Relaxed surfaces of ScCuBe4 (Cmmm)

Miller indices refer to the conventional cell with roughly a = 4.6 Å, b = 8.2 Å, c = 3.6 Å. A slab's termination, or an adsorbate's site, needn't be the most stable one. Unless it was free, the lattice is the bulk crystal's, which may come from another functional.

A (010) slab (16 Be, 4 Cu and 4 Sc atoms), relaxed in PBEsol with the first 9 atoms held:
24
Lattice="3.5877 0 0 0 4.4418 0 0 0 29.6766" pbc="T T F"
Be 1.794 1.11 12.088
Be 1.794 3.331 12.088
Be 0 0 12.67
Cu 1.794 0 14.116
Sc 0 2.221 14.116
Be 0 0 15.561
Be 1.794 1.11 16.143
Be 1.794 3.331 16.143
Be 0 2.221 16.725
Be 0 0 7.567
Be 1.794 1.065 8.132
Be 1.794 3.376 8.132
Be 0 2.221 8.419
Sc 0 0 10.063
Cu 1.794 2.221 10.059
Be 0 2.221 11.53
Sc 0 0 18.181
Cu 1.794 2.221 18.172
Be 0 2.221 19.624
Be 1.794 1.128 20.188
Be 1.794 3.314 20.188
Be 0 0 20.773
Cu 1.794 0 22.151
Sc 0 2.221 22.235

A (110) slab (16 Be, 4 Cu and 4 Sc atoms), relaxed in PBEsol with the first 9 atoms held:
24
Lattice="3.5877 0 0 0 4.6238 0 0 0 29.2299" pbc="T T F"
Be 1.794 0.888 12.04
Cu 1.794 3.2 12.04
Be 0 1.932 12.735
Be 1.794 1.955 13.988
Sc 0 4.267 13.988
Be 0 1.978 15.242
Cu 1.794 0.71 15.936
Be 1.794 3.022 15.936
Be 0 4.066 16.63
Be 0 2.327 7.629
Cu 1.794 1.068 8.137
Be 1.794 3.313 8.289
Be 0 4.413 8.717
Sc 0 2.127 10.107
Be 1.794 4.452 10.09
Be 0 4.478 11.359
Sc 0 1.778 17.896
Be 1.794 4.085 17.887
Be 0 4.103 19.113
Be 1.794 0.521 19.835
Cu 1.794 2.873 19.862
Be 0 1.594 20.507
Be 1.794 1.618 21.667
Sc 0 3.952 21.745

A (001) slab (16 Be, 4 Cu and 4 Sc atoms), relaxed in PBEsol with the first 12 atoms held:
24
Lattice="4.4418 0 0 2.2209 4.0555 0 0 0 27.4569" pbc="T T F"
Sc 0 0 11.038
Be 2.221 1.446 11.038
Be 4.442 2.61 11.038
Cu 2.221 0 12.832
Be 1.11 2.028 12.832
Be 3.331 2.028 12.832
Sc 0 0 14.625
Be 2.221 1.446 14.625
Be 4.442 2.61 14.625
Cu 2.221 0 16.419
Be 1.11 2.028 16.419
Be 3.331 2.028 16.419
Sc 0 0 7.456
Be 2.221 1.462 7.482
Be 4.442 2.594 7.482
Cu 2.221 0 9.239
Be 1.11 2.028 9.253
Be 3.331 2.028 9.253
Be 2.221 1.469 18.183
Be 4.442 2.586 18.183
Sc 0 0 18.271
Be 1.11 2.028 19.923
Be 3.331 2.028 19.923
Cu 2.221 0 19.952

A (131) slab (48 Be, 12 Cu and 12 Sc atoms), relaxed in PBEsol:
72
Lattice="7.7999 0 0 -0.2115 8.5335 0 0 0 26.5515" pbc="T T F"
Be 0.085 0.153 7.738
Be 5 6.077 8.348
Sc 3.983 1.796 8.411
Be 1.256 1.852 8.352
Sc -0.032 6.032 8.375
Be 5.773 8.176 8.446
Be 6.67 1.732 8.527
Be 2.014 3.903 8.509
Cu 5.859 3.943 8.509
Be 2.666 6.019 8.545
Cu 1.867 8.2 8.458
Be 0.091 3.283 9.413
Be 3.887 7.553 9.395
Be 5.332 0.558 10.3
Cu 2.148 2.658 10.34
Be 1.333 4.859 10.279
Cu 5.911 6.914 10.339
Sc 0.224 0.52 10.37
Be 6.002 2.646 10.378
Sc 4.011 4.765 10.36
Be 2 6.942 10.382
Be 2.904 0.489 10.455
Be 6.693 4.768 10.456
Be 4.119 2.048 11.329
Be 0.108 6.317 11.33
Be 5.37 3.578 12.246
Be 1.363 7.856 12.246
Be 2.214 1.412 12.294
Cu 6.119 1.398 12.297
Sc 0.214 3.51 12.286
Cu 2.112 5.663 12.297
Be 6.016 5.671 12.306
Sc 4.005 7.794 12.329
Be 2.858 3.483 12.387
Be 6.645 7.76 12.374
Be 0.315 0.776 13.282
Be 4.114 5.04 13.269
Be 6.213 0.145 14.245
Be 1.57 2.333 14.165
Sc 0.212 6.556 14.223
Be 5.372 6.59 14.178
Cu 2.317 0.154 14.255
Be 6.859 2.239 14.306
Sc 4.214 2.306 14.265
Be 2.215 4.404 14.257
Cu 6.109 4.418 14.255
Be 2.854 6.494 14.305
Be 0.31 3.769 15.223
Be 4.109 8.032 15.221
Be 5.536 1.049 16.095
Be 1.525 5.327 16.097
Sc 0.418 1.051 16.191
Cu 2.281 3.158 16.211
Be 6.227 3.171 16.173
Sc 4.205 5.296 16.182
Be 2.218 7.408 16.169
Cu 6.106 7.436 16.212
Be 3.096 0.957 16.272
Be 6.897 5.259 16.252
Be 4.338 2.533 17.138
Be 0.33 6.796 17.157
Be 2.415 1.913 18.043
Cu 6.369 1.874 18.043
Be 5.558 4.085 18.025
Be 1.552 8.331 18.007
Sc 0.446 4.02 18.14
Cu 2.35 6.149 18.093
Be 6.244 6.174 18.106
Be 3.173 3.964 18.199
Sc 4.25 8.318 18.177
Be 7.017 8.273 18.203
Be 4.343 5.663 18.813

A (201) slab (48 Be, 12 Cu and 12 Sc atoms), relaxed in PBEsol:
72
Lattice="5.8524 0 0 0.4636 11.6957 0 0 0 26.2302" pbc="T T F"
Cu 0.319 0.294 7.639
Be 4.308 1.299 8.431
Sc 4.433 4.324 8.383
Be 1.7 10.073 8.432
Sc 4.712 10.078 8.357
Be 2.381 0.249 8.474
Be 0.355 2.376 8.475
Be 1.464 4.25 8.49
Be 2.51 6.201 8.469
Be 4.513 7.14 8.498
Be 0.672 8.08 8.457
Cu 2.472 2.37 9.241
Cu 2.712 8.235 9.278
Sc 0.511 0.488 10.3
Be 3.471 0.499 10.281
Be 4.558 2.418 10.251
Be 0.628 3.449 10.294
Be 2.578 4.475 10.275
Sc 0.721 6.321 10.326
Be 3.686 6.352 10.307
Be 4.803 8.253 10.279
Be 0.879 9.275 10.285
Be 2.838 10.307 10.251
Cu 4.65 4.482 11.226
Cu 4.908 10.328 11.211
Sc 2.698 2.595 12.117
Sc 2.936 8.446 12.136
Be 4.516 0.72 12.188
Be 5.622 2.613 12.163
Be 0.894 4.483 12.21
Be 2.827 5.529 12.178
Be 4.744 6.568 12.217
Be 5.872 8.453 12.169
Be 1.134 10.329 12.194
Be 3.065 11.367 12.154
Cu 0.771 0.742 13.101
Cu 1.002 6.587 13.129
Be 2.881 0.761 14.013
Be 0.879 2.846 14.02
Be 3.11 6.609 14.042
Be 1.103 8.695 14.036
Be 4.799 1.8 14.052
Be 2.003 4.717 14.067
Sc 4.927 4.734 14.113
Be 5.024 7.658 14.077
Be 2.217 10.572 14.062
Sc 5.153 10.579 14.094
Cu 2.975 2.847 15.004
Cu 3.181 8.697 15.019
Sc 1.052 1.009 15.904
Be 3.94 0.977 15.923
Be 1.145 3.88 15.936
Sc 1.262 6.841 15.93
Be 4.155 6.83 15.949
Be 1.357 9.749 15.945
Be 5.048 2.854 15.955
Be 3.067 4.911 15.979
Be 5.251 8.718 15.98
Be 3.286 10.772 15.951
Cu 5.153 4.959 16.989
Cu 5.377 10.79 16.952
Be 3.112 0.189 17.733
Be 0.309 3.079 17.74
Be 5.115 1.128 17.762
Sc 3.193 3.005 17.847
Be 1.418 4.953 17.756
Be 3.317 6.031 17.799
Be 5.244 7.08 17.756
Be 0.537 8.951 17.798
Be 1.564 10.945 17.773
Sc 3.377 8.947 17.874
Cu 1.454 7.035 18.592
